Relaxed structures: P21/c Pt5Se4(001) on Pnnm PtGe2(101)

4 cells of Pt5Se4(001) on 3 of PtGe2(101), with [100] along [10-1]; the film is strained by +0.5% and −2.1% in the plane and +0.8% along its normal. The learned potential PET-MAD placed the film on the substrate, for up to three pairs of terminations. DFT then relaxed up to 6 Å on each side of the interface, with the rest of the substrate held and the rest of the film rigid, and the same atoms of each slab alone.

The strained slab of P21/c Pt5Se4(001) alone (60 Pt and 48 Se atoms), relaxed in r2SCAN+rVV10:
108
Lattice="0 6.4652 0 -18.6474 0 0 0 0 28" pbc="T T F"
Se -14.154 3.577 6.828
Se -9.492 3.577 6.828
Se -4.83 3.577 6.828
Se -0.168 3.577 6.827
Pt -15.578 5.5 6.784
Pt -10.916 5.5 6.784
Pt -6.254 5.5 6.784
Pt -1.592 5.5 6.784
Se -16.993 0.975 6.946
Se -12.331 0.975 6.946
Se -7.669 0.975 6.946
Se -3.007 0.975 6.946
Pt -18.639 0.121 8.547
Pt -13.977 0.121 8.547
Pt -9.315 0.121 8.547
Pt -4.653 0.121 8.547
Pt -15.563 2.253 8.488
Pt -10.901 2.253 8.488
Pt -6.239 2.253 8.488
Pt -1.577 2.253 8.488
Pt -17.155 4.41 8.504
Pt -12.494 4.41 8.504
Pt -7.832 4.41 8.504
Pt -3.17 4.41 8.504
Se -18.515 3.121 10.053
Se -13.853 3.121 10.053
Se -9.191 3.121 10.053
Se -4.529 3.121 10.053
Se -15.71 5.692 10.066
Se -11.049 5.692 10.066
Se -6.387 5.692 10.066
Se -1.725 5.692 10.066
Pt -17.091 1.196 10.399
Pt -12.43 1.196 10.399
Pt -7.768 1.196 10.399
Pt -3.106 1.196 10.399
Pt -14.766 4.416 12.095
Pt -10.104 4.416 12.095
Pt -5.442 4.416 12.095
Pt -0.78 4.416 12.095
Se -16.164 2.459 12.404
Se -11.503 2.459 12.404
Se -6.841 2.459 12.404
Se -2.179 2.459 12.404
Se -18.033 6.362 12.476
Se -13.371 6.362 12.476
Se -8.709 6.362 12.476
Se -4.047 6.362 12.476
Pt -14.78 1.157 14.027
Pt -10.118 1.157 14.027
Pt -5.456 1.157 14.027
Pt -0.794 1.157 14.027
Pt -17.884 3.34 13.97
Pt -13.223 3.34 13.97
Pt -8.561 3.34 13.97
Pt -3.899 3.34 13.97
Pt -16.328 5.48 14.005
Pt -11.666 5.48 14.005
Pt -7.005 5.48 14.005
Pt -2.343 5.48 14.005
Se -14.625 4.6 15.529
Se -9.963 4.6 15.529
Se -5.301 4.6 15.529
Se -0.639 4.6 15.529
Se -16.497 2.042 15.594
Se -11.835 2.042 15.594
Se -7.173 2.042 15.594
Se -2.512 2.042 15.594
Pt -17.899 0.086 15.907
Pt -13.237 0.086 15.907
Pt -8.575 0.086 15.907
Pt -3.913 0.086 15.907
Pt -15.568 3.307 17.608
Pt -10.906 3.307 17.608
Pt -6.244 3.307 17.608
Pt -1.582 3.307 17.608
Se -14.139 1.385 17.938
Se -9.477 1.385 17.938
Se -4.815 1.385 17.938
Se -0.153 1.385 17.938
Se -16.951 5.279 17.942
Se -12.289 5.279 17.942
Se -7.627 5.279 17.942
Se -2.965 5.279 17.942
Pt -15.492 0.097 19.504
Pt -10.831 0.097 19.504
Pt -6.169 0.097 19.504
Pt -1.507 0.097 19.504
Pt -17.099 2.245 19.525
Pt -12.437 2.245 19.525
Pt -7.775 2.245 19.525
Pt -3.114 2.245 19.525
Pt -14.044 4.357 19.461
Pt -9.383 4.357 19.461
Pt -4.721 4.357 19.461
Pt -0.059 4.357 19.461
Se -15.679 3.504 21.087
Se -11.017 3.504 21.087
Se -6.356 3.504 21.087
Se -1.694 3.504 21.087
Se -18.507 0.935 21.185
Se -13.845 0.935 21.185
Se -9.183 0.935 21.185
Se -4.521 0.935 21.185
Pt -17.096 5.458 21.192
Pt -12.434 5.458 21.192
Pt -7.772 5.458 21.192
Pt -3.11 5.458 21.192
